Relaxed structures: BiTeI on HfNBr

In the stack, the two sheets are strained by up to about 3% to share a cell.

The stack (Bi3Br8Hf8I3N8Te3), relaxed in r2SCAN+rVV10:
33
Lattice="7.3771 0 0 -3.6885 6.3888 0 0 0 27.9267" pbc="T T F"
Br 1.844 1.065 7.055
Br 5.533 1.065 7.055
Br 0 4.259 7.055
Br 3.688 4.259 7.055
Hf 0 0 9
Hf 3.688 0 9
Hf -1.844 3.194 9.001
Hf 1.844 3.195 9.001
N 0.001 2.129 9.408
N 3.689 2.13 9.408
N -1.845 5.324 9.408
N 1.844 5.324 9.408
N 0 0 11.117
N 3.688 0 11.118
N -1.842 3.193 11.117
N 1.844 3.195 11.117
Hf 0 2.13 11.526
Hf 3.689 2.129 11.524
Hf -1.844 5.324 11.525
Hf 1.844 5.324 11.525
Br 1.837 1.071 13.467
Br 5.529 1.059 13.473
Br 0.002 4.261 13.48
Br 3.698 4.257 13.458
I 2.776 0.164 17.091
I -0.916 2.305 17.087
I 2.758 4.431 17.1
Bi 0.309 0.17 19.217
Bi 3.999 2.299 19.218
Bi 0.31 4.429 19.213
Te 5.229 0.171 20.977
Te 1.541 2.298 20.977
Te -2.151 4.429 20.978
